Relaxed structures: Al0.5625Ga0.4375As0.625Sb0.375/InP on InP(001)

Each layer is strained to the substrate's lattice, and an alloy is one quasirandom cell.

A superlattice of the two layers (Al15As15Ga9In24P24Sb9), relaxed in r2SCAN:
96
Lattice="8.3226 0 0 0 8.3226 0 0 0 35.0435" pbc="T T T"
Al 4.054 4.185 0.714
Al 4.054 8.303 0.726
Al 0.116 0.005 0.759
Ga 0.104 4.158 0.786
As 2.11 4.181 2.226
Sb 6.222 4.186 2.206
As 2.1 8.307 2.225
Sb 6.231 8.304 2.202
Ga 2.15 2.085 3.586
Al 2.089 6.243 3.649
Al 6.125 2.083 3.737
Al 6.245 6.246 3.816
Sb 0.023 2.081 5.139
As 4.108 2.078 5.113
As 0.039 6.247 5.103
As 4.129 6.243 5.097
Ga 4.139 4.169 6.477
Al 4.141 8.311 6.479
Ga 0.016 4.27 6.575
Al 0.013 8.203 6.592
As 2.11 4.197 7.894
As 6.207 4.192 7.895
As 2.112 8.282 7.888
As 6.205 8.288 7.891
Ga 2.088 2.081 9.185
Ga 6.236 2.082 9.241
Ga 2.172 6.239 9.299
Al 6.126 6.24 9.322
Sb 0.037 2.078 10.788
Sb 4.129 2.081 10.79
Sb 0.024 6.24 10.796
As 4.128 6.241 10.777
Al 4.06 4.283 12.257
Al 4.061 8.2 12.258
Ga 0.109 4.16 12.37
Al 0.124 8.318 12.393
As 2.127 4.2 13.793
Sb 6.216 4.203 13.785
As 2.137 8.281 13.805
Sb 6.21 8.279 13.79
Ga 2.192 2.085 15.137
Al 6.097 2.081 15.301
Al 2.093 6.237 15.255
Al 6.258 6.24 15.435
Sb 0.034 2.081 16.634
As 4.104 2.082 16.694
As 0.058 6.241 16.688
As 4.129 6.237 16.681
In 4.135 4.171 18.291
In 4.135 8.311 18.285
In 0.032 4.226 18.357
In 0.033 8.257 18.355
P 2.101 4.177 19.825
P 6.228 4.175 19.766
P 2.103 8.307 19.823
P 6.227 8.309 19.763
In 6.243 2.08 21.236
In 2.085 2.08 21.274
In 2.102 6.242 21.308
In 6.224 6.243 21.266
P 4.172 2.081 22.734
P 8.316 2.081 22.728
P 8.314 6.243 22.735
P 4.173 6.243 22.773
In 4.164 0.011 24.224
In 8.321 0.002 24.21
In 4.165 4.152 24.224
In 8.321 4.16 24.209
P 2.078 0.003 25.691
P 6.246 0.004 25.687
P 2.078 4.16 25.69
P 6.246 4.16 25.687
In 2.08 2.082 27.171
In 6.243 2.082 27.158
In 2.081 6.243 27.168
In 6.243 6.243 27.154
P 4.171 2.082 28.637
P 8.314 2.082 28.632
P 4.171 6.243 28.636
P 8.314 6.243 28.636
In 4.18 0.001 30.113
In 8.305 0.005 30.106
In 4.181 4.163 30.111
In 8.304 4.159 30.106
P 2.077 0.006 31.546
P 2.078 4.158 31.544
P 6.247 0.005 31.619
P 6.246 4.159 31.618
In 2.081 2.084 33.013
In 2.062 6.242 32.994
In 6.246 2.083 33.113
In 6.258 6.243 33.097
P 4.11 6.246 34.511
P 0.052 2.084 34.56
P 4.115 2.081 34.555
P 0.051 6.242 34.561
